Relaxed surfaces of Al (P63/mmc)

Miller indices refer to the conventional cell with roughly a = 2.8 Å, c = 4.7 Å. A slab's termination, or an adsorbate's site, needn't be the most stable one. Unless it was free, the lattice is the bulk crystal's, which may come from another functional.

A (10-10) slab (Al14), relaxed in r2SCAN:
14
Lattice="2.818 0 0 0 4.658 0 0 0 29.376" pbc="T T F"
Al 1.409 3.493 7.039
Al 0 1.164 7.698
Al 0 3.493 9.447
Al 1.409 1.164 10.204
Al 1.409 3.493 11.854
Al 0 1.164 12.646
Al 0 3.493 14.286
Al 1.409 1.164 15.09
Al 1.409 3.493 16.73
Al 0 1.164 17.522
Al 0 3.493 19.172
Al 1.409 1.164 19.929
Al 1.409 3.493 21.678
Al 0 1.164 22.337

A (10-11) slab (Al14), relaxed in r2SCAN:
14
Lattice="2.818 0 0 1.409 5.2586 0 0 0 27.2505" pbc="T T F"
Al 2.818 2.342 6.955
Al 1.409 4.791 7.249
Al 1.409 1.218 9.123
Al 2.818 3.666 9.464
Al 2.818 0.086 11.278
Al 1.409 2.53 11.635
Al 2.818 4.201 13.443
Al 2.818 1.382 13.808
Al 1.409 3.053 15.616
Al 1.409 0.238 15.972
Al 2.818 1.916 17.787
Al 1.409 4.364 18.128
Al 1.409 0.791 20.002
Al 2.818 3.241 20.296

A (0001) slab (Al6), relaxed in r2SCAN:
6
Lattice="2.818 0 0 -1.409 2.4404 0 0 0 25.565" pbc="T T F"
Al 1.409 0.813 6.889
Al 0 1.627 9.248
Al 1.409 0.813 11.609
Al 0 1.627 13.956
Al 1.409 0.813 16.316
Al 0 1.627 18.676

A (30-31) slab (Al30), relaxed in r2SCAN:
30
Lattice="2.818 0 0 1.409 14.1854 0 0 0 25.5395" pbc="T T F"
Al 1.413 1.069 7.175
Al 1.414 12.867 7.479
Al 1.412 5.689 7.84
Al 2.823 3.287 8.077
Al 1.411 10.302 8.474
Al 2.82 7.907 8.716
Al 2.822 0.63 9.539
Al 2.819 12.385 9.874
Al 2.82 5.249 10.202
Al 1.412 2.809 10.543
Al 2.82 9.83 10.898
Al 1.408 7.43 11.21
Al 1.41 0.16 11.904
Al 1.407 11.92 12.254
Al 1.409 4.76 12.576
Al 2.818 2.318 12.963
Al 1.411 9.344 13.285
Al 2.817 6.917 13.636
Al 1.41 13.833 14.329
Al 2.816 11.433 14.642
Al 2.815 4.269 14.996
Al 1.407 1.829 15.337
Al 2.817 8.878 15.666
Al 1.405 6.448 16.001
Al 2.815 13.357 16.824
Al 1.407 10.961 17.065
Al 1.404 3.791 17.463
Al 2.815 1.389 17.7
Al 1.404 8.396 18.061
Al 2.814 6.009 18.365

A (20-23) slab (Al30), relaxed in r2SCAN:
30
Lattice="2.818 0 0 1.409 11.8486 0 0 0 27.5114" pbc="T T F"
Al 1.409 0.619 6.967
Al 1.409 3.358 7.144
Al 2.818 5.649 7.859
Al 2.818 8.398 8.045
Al 1.409 10.75 8.704
Al 2.818 1.82 9.079
Al 1.409 4.138 9.853
Al 1.409 6.938 10.018
Al 2.818 9.279 10.754
Al 1.409 0.226 10.896
Al 2.818 2.574 11.746
Al 2.818 5.417 11.929
Al 1.409 7.755 12.72
Al 1.409 10.575 12.853
Al 1.409 1.065 13.654
Al 1.409 3.89 13.858
Al 2.818 6.229 14.658
Al 2.818 9.049 14.791
Al 1.409 11.387 15.582
Al 2.818 2.381 15.765
Al 1.409 4.73 16.616
Al 1.409 7.525 16.758
Al 2.818 9.866 17.494
Al 1.409 0.817 17.658
Al 2.818 3.135 18.432
Al 2.818 6.054 18.807
Al 1.409 8.406 19.467
Al 1.409 11.155 19.652
Al 1.409 1.597 20.367
Al 1.409 4.336 20.545

A (30-32) slab (Al60), relaxed in r2SCAN:
60
Lattice="2.818 0 0 0 29.6036 0 0 0 25.4397" pbc="T T F"
Al 0 2.687 7
Al 1.409 5.144 7.031
Al 0 29.573 7.717
Al 1.409 12.366 7.845
Al 1.409 27.152 7.791
Al 0 14.801 7.853
Al 0 7.209 8.318
Al 1.409 9.643 8.453
Al 0 22.015 8.519
Al 1.409 24.445 8.466
Al 1.409 16.843 9.165
Al 0 19.273 9.232
Al 1.409 1.915 9.3
Al 0 4.391 9.303
Al 0 11.535 10.118
Al 1.409 14.032 10.127
Al 0 26.364 10.105
Al 1.409 28.815 10.09
Al 1.409 6.391 10.691
Al 0 8.829 10.765
Al 1.409 21.19 10.806
Al 0 23.664 10.801
Al 0 16.003 11.546
Al 0 1.152 11.592
Al 1.409 3.625 11.564
Al 1.409 18.449 11.568
Al 1.409 10.723 12.375
Al 0 13.213 12.363
Al 1.409 25.571 12.397
Al 0 28.013 12.406
Al 0 5.557 13.034
Al 1.409 7.999 13.043
Al 0 20.357 13.077
Al 1.409 22.847 13.065
Al 0 2.814 13.848
Al 1.409 0.342 13.875
Al 1.409 15.121 13.872
Al 0 17.568 13.893
Al 0 9.906 14.638
Al 1.409 12.38 14.634
Al 0 24.741 14.675
Al 1.409 27.179 14.748
Al 1.409 4.755 15.35
Al 0 7.206 15.335
Al 1.409 19.538 15.313
Al 0 22.036 15.321
Al 1.409 2.052 16.14
Al 0 29.18 16.137
Al 0 14.297 16.207
Al 1.409 16.727 16.274
Al 0 11.555 16.921
Al 1.409 9.125 16.973
Al 1.409 23.927 16.986
Al 0 26.362 17.122
Al 1.409 6.418 17.649
Al 0 18.769 17.586
Al 1.409 21.205 17.594
Al 0 3.998 17.723
Al 0 1.279 18.44
Al 1.409 28.426 18.408

A (20-21) slab (Al28), relaxed in r2SCAN:
28
Lattice="2.818 0 0 1.409 9.6303 0 0 0 29.4617" pbc="T T F"
Al 1.405 0.826 6.993
Al 1.4 8.047 7.211
Al 1.409 5.39 8.04
Al 2.818 2.966 8.169
Al 2.816 0.271 9.353
Al 2.812 7.437 9.557
Al 2.815 4.803 10.442
Al 1.407 2.363 10.613
Al 2.816 9.311 11.691
Al 1.405 6.846 11.894
Al 1.407 4.192 12.828
Al 2.816 1.736 13.017
Al 1.407 8.692 14.063
Al 2.816 6.229 14.25
Al 2.82 3.578 15.212
Al 1.411 1.115 15.398
Al 2.819 8.071 16.445
Al 1.411 5.615 16.634
Al 1.413 2.961 17.567
Al 2.819 0.496 17.771
Al 1.411 7.445 18.849
Al 2.821 5.005 19.019
Al 2.824 2.37 19.904
Al 2.82 9.537 20.109
Al 2.818 6.841 21.293
Al 1.409 4.418 21.421
Al 1.418 1.76 22.25
Al 1.413 8.981 22.469

A (30-32) slab (Al30), relaxed in r2SCAN with the first 10 atoms held:
30
Lattice="2.818 0 0 0 14.8018 0 0 0 24.6717" pbc="T T F"
Al 1.409 6.354 10.8
Al 0 8.821 10.8
Al 0 1.152 11.568
Al 1.409 3.619 11.568
Al 1.409 10.752 12.336
Al 0 13.219 12.336
Al 0 5.55 13.104
Al 1.409 8.017 13.104
Al 1.409 0.347 13.872
Al 0 2.814 13.872
Al 0 2.694 6.996
Al 1.409 5.133 7.064
Al 0 14.776 7.678
Al 1.409 12.342 7.761
Al 0 7.175 8.382
Al 1.409 9.607 8.459
Al 1.409 1.913 9.29
Al 0 4.383 9.323
Al 1.409 14.009 10.038
Al 0 11.534 10.057
Al 0 9.962 14.634
Al 1.409 12.437 14.615
Al 1.409 4.785 15.349
Al 0 7.256 15.382
Al 0 14.363 16.213
Al 1.409 1.994 16.289
Al 0 11.628 16.911
Al 1.409 9.194 16.993
Al 0 4.036 17.608
Al 1.409 6.475 17.676

A (11-22) slab (Al26), relaxed in r2SCAN:
26
Lattice="4.8809 0 0 0 5.4441 0 0 0 28.3864" pbc="T T F"
Al 1.58 1.003 6.969
Al 0.86 3.725 6.969
Al 4.025 0.243 8.06
Al 3.296 2.965 8.06
Al 0.802 2.213 9.368
Al 1.638 4.935 9.368
Al 3.261 1.537 10.533
Al 4.06 4.259 10.533
Al 0.807 0.787 11.771
Al 1.633 3.509 11.771
Al 3.25 0.068 12.975
Al 4.071 2.79 12.975
Al 1.634 2.064 14.193
Al 0.807 4.787 14.193
Al 4.071 1.339 15.412
Al 3.25 4.061 15.412
Al 1.633 0.62 16.615
Al 0.807 3.342 16.615
Al 3.261 2.592 17.853
Al 4.06 5.314 17.853
Al 0.802 1.916 19.019
Al 1.638 4.638 19.019
Al 3.296 1.164 20.327
Al 4.025 3.886 20.327
Al 0.86 0.404 21.417
Al 1.58 3.126 21.417

A (20-23) slab (Al30), relaxed in r2SCAN:
30
Lattice="2.818 0 0 1.409 11.8486 0 0 0 28.151" pbc="T T F"
Al 2.82 1.91 7.025
Al 1.411 4.204 7.733
Al 1.408 6.952 7.916
Al 2.816 9.264 8.629
Al 1.411 0.215 8.758
Al 2.82 2.612 9.679
Al 2.82 5.444 9.864
Al 1.408 7.777 10.627
Al 1.409 10.603 10.749
Al 1.409 1.061 11.538
Al 1.41 3.909 11.765
Al 2.819 6.249 12.558
Al 2.818 9.09 12.707
Al 1.409 11.408 13.51
Al 2.818 2.385 13.657
Al 1.409 4.724 14.494
Al 1.409 7.55 14.641
Al 2.818 9.869 15.444
Al 1.408 0.861 15.593
Al 2.817 3.201 16.386
Al 2.818 6.049 16.613
Al 1.409 8.355 17.402
Al 1.41 11.181 17.524
Al 1.407 1.665 18.287
Al 1.407 4.497 18.472
Al 2.816 6.895 19.393
Al 2.819 9.694 19.522
Al 2.819 0.158 20.235
Al 2.816 2.905 20.418
Al 1.407 5.2 21.126

A (10-12) slab (Al18), relaxed in r2SCAN:
18
Lattice="2.818 0 0 0 6.7468 0 0 0 27.9605" pbc="T T F"
Al 1.409 0.364 7.036
Al 1.409 3.037 7.581
Al 0 5.231 8.553
Al 0 1.278 9.295
Al 1.409 3.472 10.36
Al 1.409 6.212 10.893
Al 0 1.669 12.028
Al 0 4.453 12.582
Al 1.409 6.654 13.694
Al 1.409 2.679 14.267
Al 0 4.879 15.378
Al 0 0.916 15.933
Al 1.409 3.12 17.068
Al 1.409 5.861 17.6
Al 0 1.307 18.665
Al 0 4.101 19.407
Al 1.409 6.296 20.38
Al 1.409 2.222 20.924

A (21-33) slab (Al30), relaxed in r2SCAN:
30
Lattice="5.4441 0 0 -0.7293 7.4199 0 0 0 25.1543" pbc="T T F"
Al 1.552 7.132 7.07
Al 4.275 6.381 7.2
Al 1.548 2.263 7.772
Al 4.274 1.534 7.877
Al 0.792 4.847 8.474
Al 3.505 4.103 8.577
Al 0.789 0.095 9.414
Al 2.776 6.684 9.529
Al 0.065 2.691 10.13
Al 2.808 1.891 10.284
Al 4.8 5.267 10.912
Al 2.075 4.473 11.027
Al 4.787 0.48 11.749
Al 1.335 7.091 11.869
Al 4.054 3.073 12.516
Al 1.338 2.273 12.639
Al 3.328 5.675 13.285
Al 0.605 4.866 13.405
Al 3.317 0.873 14.127
Al 0.592 0.079 14.243
Al 2.585 3.455 14.871
Al -0.117 2.655 15.024
Al 1.887 6.082 15.625
Al 4.603 5.251 15.74
Al 1.887 1.243 16.578
Al 4.601 0.499 16.68
Al 1.119 3.812 17.278
Al 3.844 3.083 17.382
Al 0.388 6.385 17.954
Al 3.111 5.634 18.084
